Relaxed structures: amorphous Ni52B40P8

A learned potential made each cell by melting and quenching, and DFT then relaxed it at 0 K.

A cell of the glass, with its volume free (40 B, 52 Ni and 8 P atoms), relaxed in r2SCAN:
100
Lattice="9.6789 0 0 0 9.6789 0 0 0 9.6789" pbc="T T T"
Ni 2.86 0.977 0.013
B 7.834 3.562 0.329
B 6.36 2.554 0.354
Ni 5.008 6.954 0.396
B 5.045 1.499 0.535
Ni 4.264 3.396 0.49
Ni 4.754 9.283 0.715
B 0.629 5.474 0.808
Ni 9.043 7.096 0.837
Ni 0.204 3.473 0.915
B 7.069 6.504 0.884
Ni 7.018 8.48 1.185
Ni 0.964 9.046 1.213
P 8.61 0.394 1.289
B 1.332 6.947 1.363
B 2.965 9.321 1.559
B 6.18 3.937 1.71
P 1.989 2.47 1.804
Ni 8.13 4.962 1.766
Ni 7.794 2.312 1.95
B 3.915 7.831 1.862
Ni 3.884 1.364 2.14
B 5.641 2.35 2.112
B 2.301 7.988 2.336
Ni 3.044 6.089 2.375
B 5.454 8.32 2.368
Ni 5.97 5.824 2.527
B 7.835 6.92 2.55
B 2.415 4.136 2.71
Ni 0.287 1.453 2.789
Ni 0.67 5.189 2.87
Ni 4.372 4.01 2.974
Ni 8.716 8.814 3.003
Ni 6.055 0.494 3.156
B 4.607 7.212 3.349
P 8.892 3.539 3.444
Ni 2.296 0.077 3.465
Ni 6.61 3.378 3.689
B 4.887 2.089 3.813
Ni 1.285 7.479 3.926
Ni 6.601 7.792 3.885
Ni 2.761 2.403 3.993
Ni 8.137 5.638 4.159
B 4.415 5.78 4.376
B 6.116 5.204 4.47
P 4.21 0.265 4.617
Ni 2.402 4.974 4.569
P 0.479 9.595 4.613
Ni 8.512 1.804 4.792
P 7.412 9.571 4.802
B 0.453 5.942 4.857
Ni 8.832 7.849 5.162
Ni 4.535 7.766 5.301
Ni 4.61 3.26 5.393
Ni 0.127 3.992 5.451
Ni 2.454 8.951 5.828
P 2.308 3.27 5.901
Ni 6.924 4.088 5.94
B 5.295 5.458 5.924
B 1.167 7.204 5.941
B 3.685 5.84 6.05
Ni 1.049 1.464 6.174
Ni 6.859 6.691 6.188
B 8.589 2.493 6.667
Ni 9.227 6.114 6.746
B 2.821 7.135 6.743
Ni 4.656 0.082 6.892
Ni 7.667 0.611 6.856
P 5.506 2.121 6.982
Ni 0.345 8.858 6.975
B 8.556 4.245 7.09
Ni 1.968 5.114 7.109
B 8.098 8.143 7.129
B 6.403 8.521 7.29
B 2.643 0.469 7.438
Ni 3.342 2.367 7.628
Ni 4.819 4.355 7.61
B 7.017 5.219 7.638
Ni 4.803 6.867 7.618
B 1.286 6.992 7.757
B 9.579 1.052 7.925
Ni 0.314 3.145 7.996
Ni 7.072 3.16 8.076
B 1.53 1.587 8.328
Ni 2.882 8.381 8.341
B 9.265 7.237 8.407
Ni 7.16 7.04 8.621
Ni 6.136 0.719 8.749
B 5.369 8.474 8.718
B 2.996 4.278 8.809
B 1.22 9.633 8.827
Ni 8.754 5.09 8.937
Ni 8.842 9.13 9.021
B 1.288 4.532 9.158
B 4.287 5.354 9.236
B 1.009 7.818 9.28
Ni 8.356 1.756 9.356
B 1.998 2.924 9.387
Ni 2.449 6.178 9.446
Ni 6.259 4.928 9.641

A cell of the glass, with its volume free (40 B, 52 Ni and 8 P atoms), relaxed in r2SCAN:
100
Lattice="9.6839 0 0 0 9.6839 0 0 0 9.6839" pbc="T T T"
B 9.427 0.248 0.022
B 6.633 0.887 0.02
Ni 3.196 5.972 0.036
P 8.245 3.992 0.199
Ni 6.626 5.471 0.269
P 1.026 6.742 0.433
Ni 6.2 2.999 0.515
B 6.441 7.442 0.574
B 5.768 9.1 0.568
Ni 8.37 1.836 0.787
B 2.621 0.72 0.998
B 0.855 1.368 0.999
P 1.713 4.061 1.054
Ni 3.872 3.528 1.282
Ni 1.147 8.891 1.287
B 4.921 5.432 1.363
Ni 4.567 7.532 1.411
Ni 9.495 5.22 1.531
B 2.592 7.424 1.466
B 3.805 1.478 1.928
Ni 5.992 0.839 2.046
B 6.401 8.38 2.037
Ni 7.844 7.02 2.082
Ni 8.386 9.392 2.078
Ni 0.234 2.874 2.222
Ni 7.166 4.263 2.432
Ni 3.209 5.7 2.468
P 7.645 2.113 2.797
B 4.871 2.502 2.792
B 4.977 4.305 2.758
Ni 0.917 7.175 2.934
Ni 1.895 0.927 2.955
B 5.042 8.695 3.04
B 0.472 9.143 3.086
Ni 3.097 8.151 3.388
Ni 5.649 6.063 3.456
Ni 1.069 4.779 3.578
P 8.899 5.93 3.692
B 8.828 8.104 3.723
Ni 4.294 0.768 3.789
Ni 3.35 3.499 3.82
Ni 9.299 1.118 3.936
Ni 6.734 8.311 4.064
P 1.178 2.729 4.193
B 7.308 5.082 4.271
Ni 5.73 3.481 4.438
Ni 8.401 3.298 4.483
P 2.524 6.141 4.456
Ni 6.639 1.115 4.633
B 4.619 8.539 4.722
B 8.311 9.251 4.942
Ni 1.024 9.133 5.022
B 3.009 9.527 4.979
Ni 2.631 1.717 5.421
B 6.177 5.595 5.467
Ni 0.594 6.553 5.465
Ni 4.18 5.421 5.634
B 8.362 1.213 5.671
B 4.009 3.382 5.776
Ni 2.025 4.218 5.854
B 7.357 4.372 5.857
B 6.854 9.006 5.947
B 5.4 2.074 5.983
Ni 2.914 7.761 5.993
B 7.18 2.556 6.127
Ni 4.906 0.127 6.244
Ni 0.348 2.369 6.176
Ni 5.566 7.413 6.155
B 0.998 8.136 6.762
Ni 5.699 3.963 6.907
Ni 8.814 9.267 6.921
B 9.381 5.443 6.988
Ni 7.419 6.054 7.046
B 9.228 7.164 7.192
Ni 2.018 0.217 7.313
B 8.297 1.73 7.26
B 7.209 8.046 7.337
Ni 3.95 2.014 7.371
B 1.931 2.765 7.413
B 0.646 4.074 7.455
Ni 8.304 3.797 7.59
P 3.864 6.611 7.65
Ni 1.571 6.06 7.748
B 3.904 0.057 7.945
Ni 3.526 4.392 7.896
Ni 6.349 1.903 7.986
Ni 5.328 8.312 8.46
Ni 0.226 2.017 8.568
B 8.078 0.888 8.675
B 6.966 6.976 8.702
Ni 0.526 8.289 8.683
B 1.725 4.096 8.782
B 4.675 2.999 8.909
Ni 8.858 6.123 9.007
B 1.508 0.427 9.299
Ni 2.558 2.299 9.306
Ni 3.025 8.705 9.395
Ni 7.76 8.741 9.352
B 4.884 4.621 9.466
Ni 4.597 0.987 9.641

A cell of the glass, with its volume free (40 B, 52 Ni and 8 P atoms), relaxed in r2SCAN:
100
Lattice="9.6975 0 0 0 9.6975 0 0 0 9.6975" pbc="T T T"
B 5.694 1.99 0.003
B 8.531 3.259 0.194
Ni 3.733 6.551 0.202
P 3.812 8.934 0.356
Ni 0.414 1.908 0.541
P 5.543 5.281 0.465
Ni 1.597 9.378 0.452
Ni 0.12 7.039 0.749
B 6.941 9.088 0.734
P 2.452 2.898 0.867
Ni 8.089 5.106 1.033
B 1.928 5.99 1.041
Ni 4.655 3.341 1.181
B 7.84 7.491 1.208
Ni 8.961 9.43 1.215
B 3.379 4.898 1.383
Ni 5.388 0.642 1.457
Ni 7.03 2.738 1.551
B 7.412 0.841 1.793
B 9.29 3.491 1.859
Ni 6.332 6.521 1.983
B 0.746 8.452 2.071
Ni 4.613 8.104 2.208
B 0.915 0.559 2.283
Ni 1.566 4.361 2.309
B 3.226 6.462 2.339
B 1.176 2.393 2.448
B 9.474 5.144 2.566
Ni 7.093 8.747 2.707
Ni 8.927 1.694 2.852
Ni 1.251 6.714 2.917
Ni 2.46 8.849 2.882
Ni 8.499 6.733 3.033
P 5.681 3.421 3.22
P 4.192 0.513 3.393
Ni 3.787 4.631 3.374
Ni 8.054 4.042 3.472
Ni 6.552 1.338 3.59
B 4.501 6.581 3.64
B 6.035 7.376 3.814
Ni 9.53 9.059 3.782
Ni 1.848 1.24 3.925
B 2.125 3.213 3.877
Ni 6.081 5.375 4.141
B 2.868 7.121 4.055
Ni 4.013 2.417 4.426
B 8.045 2.432 4.541
Ni 0.425 4.831 4.626
Ni 4.313 8.424 4.732
P 6.707 8.95 4.816
B 2.483 4.511 5.047
P 9.542 7.154 4.998
B 1.662 6.385 5.171
Ni 1.826 8.586 5.256
Ni 6.286 3.217 5.371
B 8.511 3.784 5.508
P 0.576 0.806 5.648
Ni 8.107 0.841 5.579
Ni 3.686 6.106 5.702
Ni 5.408 0.68 5.797
Ni 1.856 2.71 5.878
Ni 6.141 6.994 5.924
B 5.535 5.102 6.002
B 3.565 9.503 6.233
B 3.771 1.75 6.333
B 8.311 7.156 6.443
Ni 3.998 3.851 6.539
Ni 1.676 4.956 6.846
Ni 7.508 5.111 6.862
Ni 7.147 8.83 6.926
B 9.465 4.139 6.978
Ni 9.626 8.913 7.083
B 2.062 9.2 7.14
Ni 7.818 2.749 7.188
B 5.906 3.935 7.256
Ni 1.764 7.27 7.274
B 6.922 1.007 7.352
B 3.16 0.723 7.62
Ni 5.333 2.145 7.728
B 2.908 2.45 7.717
B 7.258 6.862 7.748
Ni 1.133 1.236 7.897
B 1.319 3.296 7.868
B 3.19 6.113 7.925
Ni 4.004 8.113 7.884
Ni 5.211 5.798 7.972
Ni 9.314 6.189 8.069
B 5.916 7.765 8.124
B 9.452 2.837 8.425
B 8.503 4.424 8.584
B 0.589 7.982 8.756
Ni 5.764 9.622 8.84
Ni 3.028 4.171 8.851
B 9.622 0.013 9.017
Ni 8.068 8.216 9.039
Ni 6.592 3.767 9.111
B 1.614 6.38 9.058
Ni 7.815 1.284 9.257
Ni 3.654 1.432 9.466
Ni 0.688 4.444 9.651

A cell of the glass, with its volume free (40 B, 52 Ni and 8 P atoms), relaxed in r2SCAN:
100
Lattice="9.688 0 0 0 9.688 0 0 0 9.688" pbc="T T T"
Ni 3.425 7.871 0.086
Ni 0.317 5.419 0.258
B 6.754 2.219 0.506
B 2.866 3.709 0.704
Ni 8.41 3.515 0.923
B 4.531 6.217 0.853
P 1.278 7.602 0.859
Ni 1.665 0.475 1.128
Ni 7.548 7.517 1.095
Ni 6.279 5.254 1.246
P 3.93 0.048 1.291
Ni 2.607 5.791 1.302
B 0.263 2.095 1.445
Ni 7.422 0.405 1.496
B 1.92 2.571 1.487
B 5.749 3.206 1.475
Ni 5.216 7.977 1.701
P 8.462 5.567 1.778
B 9.481 0.586 2.104
Ni 3.696 1.951 2.297
B 7.059 2.38 2.291
Ni 4.279 4.33 2.297
B 4.363 6.352 2.584
Ni 2.946 8.023 2.622
Ni 0.454 8.445 2.653
B 8.768 2.109 2.795
P 2.05 4.169 2.889
Ni 0.709 5.948 2.977
P 6.817 8.578 2.995
B 5.419 2.732 3.062
Ni 1.348 2.091 3.333
Ni 8.028 4.096 3.407
Ni 8.232 7.024 3.378
Ni 8.375 0.16 3.815
B 4.769 1.386 4.019
B 5.061 5.426 3.992
Ni 3.005 5.797 4.031
B 1.642 7.461 4.073
Ni 5.162 7.461 4.135
B 3.067 1.329 4.251
B 6.11 4.065 4.286
Ni 6.735 2.178 4.379
B 3.998 9.574 4.551
Ni 4.122 3.596 4.72
B 3.229 7.852 4.704
Ni 1.938 9.389 4.753
Ni 9.105 2.271 4.858
Ni 1.093 4.189 4.938
P 9.075 5.59 4.878
Ni 6.111 9.593 4.867
Ni 6.815 5.766 5.04
Ni 0.007 7.756 5.163
P 1.39 1.718 5.539
B 7.97 8.806 5.615
B 7.826 0.87 5.823
B 6.365 7.777 5.817
B 2.757 4.61 6.013
Ni 4.504 1.554 6.062
Ni 4.517 5.745 6.128
Ni 2.097 6.675 6.051
Ni 4.411 8.564 6.184
Ni 6.101 3.683 6.303
B 7.827 2.533 6.354
Ni 8.408 4.554 6.697
Ni 8.051 7.079 6.827
Ni 9.576 9.585 6.802
B 6.455 1.579 6.869
B 4.156 3.724 6.87
B 6.582 5.506 7.029
B 0.498 7.579 7.108
Ni -0.001 2.431 7.247
Ni 2.529 2.608 7.245
Ni 2.161 8.773 7.341
Ni 1.17 4.639 7.427
Ni 7.037 9.343 7.405
B 5.112 0.472 7.625
B 3.552 7.129 7.566
B 3.13 5.302 7.712
Ni 5.653 7.229 7.691
B 9.459 5.953 7.991
B 4.13 8.706 8.09
P 1.336 0.934 8.329
Ni 5.041 2.499 8.273
Ni 7.493 2.877 8.381
Ni 5.19 5.008 8.48
Ni 1.767 6.682 8.52
B 9.171 4.064 8.582
B 3.552 3.77 8.705
B 7.231 7.66 8.788
Ni 3.438 0.661 8.892
Ni 7.609 5.58 8.85
Ni 9.319 7.783 8.961
B 7.164 0.976 9.123
B 2.28 4.801 9.203
Ni 1.003 3.008 9.426
B 7.855 9.133 9.4
Ni 5.676 9.214 9.387
Ni 9.22 0.878 9.492
B 6.181 3.752 9.617
B 5.872 6.842 9.684

A cell of the glass, with its volume free (40 B, 52 Ni and 8 P atoms), relaxed in r2SCAN:
100
Lattice="9.6959 0 0 0 9.6959 0 0 0 9.6959" pbc="T T T"
B 2.845 6.119 0.102
B 5.211 4.739 0.174
B 1.6 3.56 0.348
Ni 1.313 7.482 0.618
Ni 3.823 7.989 0.592
B 4.09 1.887 0.694
B 0.002 4.154 0.838
B 3.774 0.243 0.949
Ni 6.222 6.685 0.883
Ni 5.824 2.896 1.006
Ni 3.494 3.704 0.972
B 9.364 5.837 0.971
Ni 7.554 1.136 1.125
B 8.37 7.333 1.06
B 2.287 9.125 1.405
Ni 2.275 1.476 1.454
P 0.006 0.903 1.632
Ni 1.734 5.271 1.605
Ni 5.73 9.302 1.595
B 5.839 4.741 1.834
Ni 4.145 5.928 1.805
Ni 0.729 2.971 2.346
B 7.148 7.582 2.39
Ni 8.619 8.882 2.412
B 9.428 4.762 2.469
B 5.173 7.617 2.501
B 1.749 7.936 2.555
Ni 0.098 6.801 2.775
P 6.254 1.461 2.935
Ni 3.602 8.697 3.002
Ni 6.898 3.601 3.054
P 3.112 4.558 3.123
Ni 4.256 2.698 3.166
Ni 1.232 0.18 3.358
Ni 6.117 6.084 3.365
B 2.4 1.937 3.456
Ni 8.472 1.434 3.573
B 9.098 3.448 3.736
Ni 6.415 8.745 3.834
B 8.049 7.454 3.902
Ni 1.144 4.843 4.097
Ni 8.383 5.325 4.188
Ni 3.12 6.522 4.241
B 1.368 7.814 4.192
B 4.802 7.682 4.432
Ni 4.787 0.674 4.452
B 2.727 0.625 4.66
Ni 0.904 2.354 4.821
B 9.422 7.04 4.8
P 6.136 4.555 4.926
B 9.589 0.404 4.986
B 3.414 2.184 4.989
Ni 7.748 3.071 5.229
Ni 3.889 4.34 5.167
B 1.362 9.287 5.366
B 9.535 3.983 5.528
Ni 8.108 8.742 5.52
B 6.611 0.533 5.56
Ni 3.275 8.534 5.604
B 8.265 1.049 5.924
B 9.623 5.687 5.867
Ni 5.095 6.283 5.992
Ni 1.277 7.21 6.124
Ni 5.586 8.654 6.12
B 3.079 6.03 6.289
Ni 1.787 4.472 6.507
Ni 7.632 5.132 6.486
B 6.948 1.907 6.622
Ni 2.533 1.007 6.663
Ni 5.054 1.242 6.836
P 3.597 3.019 6.86
Ni 5.717 3.619 6.885
P 7.015 7.293 6.929
Ni 0.18 0.086 7.031
Ni 9.22 2.59 7.054
B 9.6 4.627 7.267
Ni 8.966 6.655 7.695
P 3.928 9.278 7.758
Ni 3.096 7.234 7.937
B 1.014 1.591 7.962
B 6.234 2.227 8.237
Ni 3.636 4.863 8.224
P 0.888 7.954 8.212
Ni 7.73 0.939 8.277
B 0.874 3.476 8.29
Ni 6.269 5.654 8.401
Ni 5.63 8.07 8.539
Ni 2.613 2.43 8.745
B 6.433 3.789 8.886
Ni 8.449 4.374 8.907
Ni 1.077 5.397 8.965
B 7.629 7.731 8.995
Ni 1.984 9.643 9.021
Ni 5.314 0.742 9.247
B 4.545 6.35 9.287
B 7.521 2.606 9.451
Ni 9.552 2.233 9.617
B 8.02 6.167 9.566
Ni 9.078 9.109 9.64
B 6.992 9.257 9.603

A cell of the glass, with its volume free (40 B, 52 Ni and 8 P atoms), relaxed in r2SCAN:
100
Lattice="9.6803 0 0 0 9.6803 0 0 0 9.6803" pbc="T T T"
B 5.865 5.182 0.011
B 8.125 9.54 0.015
B 1.637 9.311 0.053
Ni 7.352 3.607 0.447
Ni 7.829 6.059 0.627
B 1.601 7.658 0.582
Ni 2.219 1.778 0.66
B 0.335 6.466 0.84
Ni 5.98 8.984 0.845
Ni 4.852 3.552 0.965
B 7.956 8.073 1.073
B 1.041 3.611 1.235
Ni 3.528 9.359 1.333
B 7.463 1.879 1.552
Ni 0.248 9.053 1.564
Ni 9.577 1.852 1.685
B 9.501 4.974 1.687
B 6.228 5.139 1.725
Ni 3.206 6.73 1.683
B 1.326 7.399 2.248
B 4.75 7.888 2.218
B 6.535 3.237 2.266
Ni 2.812 3.57 2.342
Ni 7.737 0.001 2.428
Ni 5.487 1.508 2.453
Ni 6.663 7.196 2.5
P 3.136 1.378 2.65
B 4.909 6.119 2.58
Ni 9.123 6.817 2.695
B 0.13 3.643 2.804
Ni 7.877 4.675 2.839
B 5.872 9.084 2.823
Ni 1.462 5.445 3.082
Ni 5.238 4.245 3.327
B 3.513 5.375 3.298
Ni 1.88 9.226 3.311
P 9.599 0.425 3.537
Ni 7.989 2.317 3.48
Ni 1.339 2.092 3.745
Ni 4.239 9.434 3.848
B 6.484 0.636 3.943
B 1.442 7.297 3.977
B 6.054 2.671 4.311
Ni 3.933 2.445 4.395
B 0.783 3.994 4.353
B 2.64 4.152 4.42
P 7.718 6.42 4.364
Ni 5.366 6.254 4.655
Ni 6.374 8.406 4.71
B 2.703 8.302 4.886
Ni 2.855 6.162 5.117
Ni 8.145 0.512 5.18
Ni 0.232 6.206 5.157
B 4.33 7.912 5.195
Ni 7.106 4.48 5.305
Ni 0.601 8.651 5.381
B 7.314 2.423 5.502
Ni 2.462 0.621 5.565
Ni 9.333 2.788 5.56
Ni 5.744 0.969 5.715
B 1.347 4.276 5.869
Ni 3.333 3.947 6.373
P 0.459 0.965 6.545
P 3.914 1.894 6.512
P 5.23 5.192 6.542
Ni 7.777 6.97 6.452
B 1.662 7.13 6.584
B 3.227 7.859 6.597
P 6.768 8.998 6.754
Ni 5.815 3.1 6.939
B 7.947 3.283 6.948
Ni 5.255 7.381 6.947
B 0.025 7.294 7.025
Ni 9.362 4.773 7.063
Ni 8.789 9.147 7.327
Ni 4.159 9.567 7.414
B 1.728 4.527 7.541
Ni 3.336 5.982 7.56
Ni 1.652 8.967 7.642
Ni 2.019 2.079 7.716
Ni 7.003 5.095 8.01
B 7.159 2.54 8.336
B 8.666 6.317 8.275
Ni 6.491 0.59 8.532
B 8.827 2.983 8.517
Ni 1.223 6.354 8.464
Ni 4.341 2.068 8.702
Ni 7.127 7.753 8.715
B 5.3 8.409 8.7
B 5.742 3.592 8.874
B 2.915 0.482 8.967
Ni 0.163 0.984 8.982
Ni 3.329 7.871 9.072
B 0.787 2.85 9.301
Ni 2.578 4.115 9.288
Ni 9.44 7.986 9.254
B 4.63 0.23 9.408
Ni 9.648 4.625 9.448
B 7.979 1.656 9.569
P 4.05 5.75 9.596
